Relaxed crystal structures

Ba2CdS2F2 (P42/nmc), relaxed in r2SCAN:
{"group": "P4_2/nmc", "origin": 1, "cell": {"a": 4.168, "c": 18.796}, "sites": [["Cd", "2a", 0, 0, 0], ["S", "4d", 0, 0.5, 0.0827], ["Ba", "4d", 0, 0.5, 0.3347], ["F", "4c", 0, 0, 0.249]]}

Sr2CdS2F2 (P42/nmc), relaxed in r2SCAN:
{"group": "P4_2/nmc", "origin": 1, "cell": {"a": 3.97, "c": 18.283}, "sites": [["Cd", "2a", 0, 0, 0], ["S", "4d", 0, 0.5, 0.09], ["Sr", "4d", 0, 0.5, 0.3294], ["F", "4c", 0, 0, 0.2489]]}

Ba3AgCdS3F3 (P-4m2), relaxed in r2SCAN:
{"group": "P-4m2", "cell": {"a": 4.195, "c": 28.155}, "sites": [["Ag", "1a", 0, 0, 0], ["Ag", "1b", 0.5, 0.5, 0], ["Cd", "2e", 0, 0, 0.3343], ["S", "2g", 0, 0.5, 0.0595], ["S", "2g", 0, 0.5, 0.7204], ["S", "2g", 0, 0.5, 0.3891], ["Ba", "2g", 0, 0.5, 0.8874], ["Ba", "2g", 0, 0.5, 0.2248], ["Ba", "2g", 0, 0.5, 0.5561], ["F", "2e", 0, 0, 0.1691], ["F", "2f", 0.5, 0.5, 0.1683], ["F", "1c", 0.5, 0.5, 0.5], ["F", "1d", 0, 0, 0.5]]}

Pb2CdS2F2 (P42/nmc), relaxed in r2SCAN:
{"group": "P4_2/nmc", "origin": 1, "cell": {"a": 3.963, "c": 18.513}, "sites": [["Cd", "2a", 0, 0, 0], ["S", "4d", 0, 0.5, 0.0891], ["Pb", "4d", 0, 0.5, 0.3335], ["F", "4c", 0, 0, 0.2487]]}

SrPb2Cd2S3F4 (P-4m2), relaxed in r2SCAN:
{"group": "P-4m2", "cell": {"a": 4.024, "c": 15.112}, "sites": [["S", "1a", 0, 0, 0], ["Cd", "2g", 0, 0.5, 0.1014], ["S", "2f", 0.5, 0.5, 0.2091], ["Pb", "2e", 0, 0, 0.3026], ["F", "2g", 0, 0.5, 0.4027], ["F", "2g", 0, 0.5, 0.5951], ["Sr", "1c", 0.5, 0.5, 0.5]]}

SrPb2Cd2S3F4 (C2), relaxed in r2SCAN:
{"group": "C2", "cell": {"a": 5.778, "b": 5.781, "c": 15.034, "beta": 92.4}, "sites": [["S", "2a", 0, 0, 0], ["Cd", "4c", 0.2552, 0.2554, 0.0999], ["S", "4c", 0.0182, 0.5045, 0.2047], ["Pb", "4c", 0.9579, 0.0748, 0.3028], ["F", "4c", 0.2427, 0.303, 0.4051], ["F", "4c", 0.753, 0.2905, 0.404], ["Sr", "2b", 0, 0.5529, 0.5]]}

Pb3Cd2S3F4 (C2), relaxed in r2SCAN:
{"group": "C2", "cell": {"a": 5.82, "b": 5.819, "c": 15.09, "beta": 92.67}, "sites": [["S", "2a", 0, 0, 0], ["Cd", "4c", 0.2564, 0.2553, 0.0986], ["S", "4c", 0.0204, 0.5046, 0.202], ["Pb", "4c", 0.9553, 0.0809, 0.2998], ["F", "4c", 0.2409, 0.3088, 0.4022], ["F", "4c", 0.7526, 0.2962, 0.3994], ["Pb", "2b", 0, 0.5587, 0.5]]}

BaSr2AgCdS3F3 (P-4m2), relaxed in r2SCAN:
{"group": "P-4m2", "cell": {"a": 4.066, "c": 27.696}, "sites": [["Ag", "1a", 0, 0, 0], ["Ag", "1b", 0.5, 0.5, 0], ["Cd", "2e", 0, 0, 0.3258], ["S", "2g", 0, 0.5, 0.0636], ["S", "2g", 0, 0.5, 0.7323], ["S", "2g", 0, 0.5, 0.3833], ["Sr", "2g", 0, 0.5, 0.8864], ["Sr", "2g", 0, 0.5, 0.2154], ["Ba", "2g", 0, 0.5, 0.5591], ["F", "2e", 0, 0, 0.165], ["F", "2f", 0.5, 0.5, 0.1641], ["F", "1c", 0.5, 0.5, 0.5], ["F", "1d", 0, 0, 0.5]]}

CdZn3SeS3 (R3m), relaxed in HSEsol:
{"group": "R3m", "cell": {"a": 7.849, "c": 9.572}, "sites": [["Cd", "3a", 0, 0, 0], ["Se", "3a", 0, 0, 0.2678], ["Zn", "9b", 0.171, 0.829, 0.341], ["S", "9b", 0.8255, 0.1745, 0.9193]]}

Ba3AgCdS3F3 (C222), relaxed in HSEsol:
{"group": "C222", "cell": {"a": 17.666, "b": 5.862, "c": 9.256}, "sites": [["Ag", "2a", 0, 0, 0], ["Ag", "2b", 0, 0.5, 0], ["Cd", "4e", 0.1743, 0, 0], ["S", "8l", 0.0867, 0.2408, 0.168], ["S", "4k", 0.25, 0.25, 0.8295], ["Ba", "8l", 0.0825, 0.2519, 0.6702], ["Ba", "4k", 0.25, 0.25, 0.3353], ["F", "2d", 0, 0, 0.5], ["F", "2c", 0.5, 0, 0.5], ["F", "4f", 0.1661, 0, 0.5], ["F", "4f", 0.334, 0, 0.5]]}

Ba3AgCdS3F3 (C222), relaxed in r2SCAN:
{"group": "C222", "cell": {"a": 17.921, "b": 5.937, "c": 9.35}, "sites": [["Ag", "2a", 0, 0, 0], ["Ag", "2b", 0, 0.5, 0], ["Cd", "4e", 0.1742, 0, 0], ["S", "8l", 0.0869, 0.2404, 0.1685], ["S", "4k", 0.25, 0.25, 0.8298], ["Ba", "8l", 0.0825, 0.2521, 0.6699], ["Ba", "4k", 0.25, 0.25, 0.3354], ["F", "2d", 0, 0, 0.5], ["F", "2c", 0.5, 0, 0.5], ["F", "4f", 0.1661, 0, 0.5], ["F", "4f", 0.334, 0, 0.5]]}

Ba3AgCdS3F3 (Pmmn), relaxed in r2SCAN:
{"group": "Pmmn", "origin": 2, "cell": {"a": 4.196, "b": 4.196, "c": 28.148}, "sites": [["Ag", "2b", 0.25, 0.75, 0], ["Cd", "2b", 0.25, 0.75, 0.3344], ["S", "2a", 0.25, 0.25, 0.0595], ["S", "2a", 0.25, 0.25, 0.7204], ["S", "2a", 0.25, 0.25, 0.3891], ["Ba", "2a", 0.25, 0.25, 0.8874], ["Ba", "2a", 0.25, 0.25, 0.2248], ["Ba", "2a", 0.25, 0.25, 0.5561], ["F", "2b", 0.25, 0.75, 0.1691], ["F", "2b", 0.25, 0.75, 0.8317], ["F", "2b", 0.25, 0.75, 0.4993]]}

Ba3AgCdS3F3 (Pmm2), relaxed in r2SCAN:
{"group": "Pmm2", "cell": {"a": 4.169, "b": 4.171, "c": 28.755}, "sites": [["Ag", "1a", 0, 0, 0], ["Ag", "1d", 0.5, 0.5, 0], ["S", "1b", 0, 0.5, 0.0587], ["Ba", "1c", 0.5, 0, 0.111], ["F", "1a", 0, 0, 0.1667], ["F", "1d", 0.5, 0.5, 0.166], ["Ba", "1b", 0, 0.5, 0.2216], ["S", "1c", 0.5, 0, 0.2756], ["Cd", "1a", 0, 0, 0.3296], ["S", "1b", 0, 0.5, 0.3836], ["Ba", "1c", 0.5, 0, 0.4434], ["S", "1b", 0, 0.5, 0.5032], ["Cd", "1d", 0.5, 0.5, 0.5572], ["S", "1c", 0.5, 0, 0.6112], ["Ba", "1b", 0, 0.5, 0.6653], ["F", "1a", 0, 0, 0.7212], ["F", "1d", 0.5, 0.5, 0.7206], ["Ba", "1c", 0.5, 0, 0.7771], ["F", "1a", 0, 0, 0.8333], ["F", "1d", 0.5, 0.5, 0.8331], ["Ba", "1b", 0, 0.5, 0.8889], ["S", "1c", 0.5, 0, 0.9412]]}
